Relaxed structures: In0.1875Ga0.8125Sb/Al0.25Ga0.75As0.3125Sb0.6875 on GaSb(001)

Each layer is strained to the substrate's lattice, and an alloy is one quasirandom cell.

A superlattice of the two layers (Al7As6Ga37In4Sb42), relaxed in r2SCAN:
96
Lattice="8.6394 0 0 0 8.6394 0 0 0 36.3542" pbc="T T T"
Ga 4.321 0.013 0.821
Ga 4.351 4.303 0.792
Ga 8.62 4.316 0.814
In 0.005 0 0.864
Sb 2.188 4.312 2.319
Sb 2.277 0.003 2.449
Sb 6.463 4.312 2.368
Sb 6.37 0.005 2.45
Ga 2.224 2.189 3.915
Ga 6.428 2.178 3.932
Ga 2.227 6.447 3.906
Ga 6.422 6.459 3.921
Sb 0.009 2.162 5.339
Sb 0.008 6.475 5.327
Sb 4.321 2.176 5.54
Sb 4.32 6.461 5.536
In 0.002 4.322 7.067
Ga 4.322 4.319 7.075
In 0.005 8.635 7.061
Ga 4.32 8.638 7.074
Sb 2.263 4.32 8.684
Sb 6.381 4.32 8.686
Sb 2.249 8.637 8.705
Sb 6.396 8.637 8.706
Ga 2.216 2.174 10.21
Ga 6.427 2.175 10.217
Ga 2.217 6.464 10.212
Ga 6.426 6.462 10.218
Sb 0.006 2.244 11.655
Sb 0.006 6.393 11.654
Sb 4.316 2.16 11.812
Sb 4.316 6.478 11.815
Ga 4.318 0 13.336
Ga 0.011 4.319 13.279
Ga 4.308 4.319 13.337
In 0.003 8.637 13.282
Sb 6.49 4.32 14.819
Sb 2.235 -0.001 14.93
Sb 2.15 4.318 14.873
Sb 6.405 8.638 14.916
Ga 2.171 2.163 16.432
Ga 6.468 2.187 16.378
Ga 2.173 6.474 16.431
Ga 6.464 6.451 16.383
Sb 4.345 2.173 17.944
Sb 8.613 2.152 17.91
Sb 8.614 6.49 17.915
Sb 4.343 6.466 17.95
Ga 8.619 4.317 19.408
Ga 4.405 0.003 19.474
Al 8.52 0.005 19.483
Ga 4.335 4.317 19.466
Sb 2.153 0.006 20.906
As 6.472 0.005 20.916
Sb 2.142 4.315 20.926
Sb 6.494 4.317 20.983
Al 6.481 2.022 22.391
Ga 2.155 2.154 22.439
Ga 2.143 6.488 22.416
Al 6.491 6.619 22.373
Sb 4.309 2.125 23.945
Sb 4.306 6.522 23.892
Sb 0.008 2.119 23.958
Sb 0.009 6.521 23.952
Ga 8.631 4.322 25.43
Ga 4.325 4.351 25.379
Ga 0.116 8.638 25.54
Ga 4.209 8.613 25.495
Sb 2.183 4.333 26.925
Sb 6.453 4.344 26.925
As 2.183 8.623 26.946
Sb 6.463 8.626 26.913
Ga 2.251 2.054 28.335
Al 6.361 2.155 28.405
Ga 6.47 6.498 28.448
Ga 2.174 6.581 28.399
Sb 0.008 2.138 29.773
As 4.3 2.12 29.769
As 0 6.521 29.757
As 4.319 6.519 29.757
Ga 4.296 4.331 31.023
Ga 0.021 4.435 31.114
Al 8.539 8.532 31.225
Ga 4.377 8.626 31.161
Sb 2.192 4.348 32.604
Sb 6.446 4.335 32.55
As 6.453 8.614 32.601
Sb 2.164 8.614 32.65
Al 6.472 2.062 33.986
Al 6.444 6.567 34.027
Ga 2.178 2.176 34.109
Ga 2.208 6.465 34.166
Sb 4.348 2.144 35.61
Sb 8.62 2.223 35.557
Sb 8.62 6.411 35.566
Sb 4.354 6.492 35.671
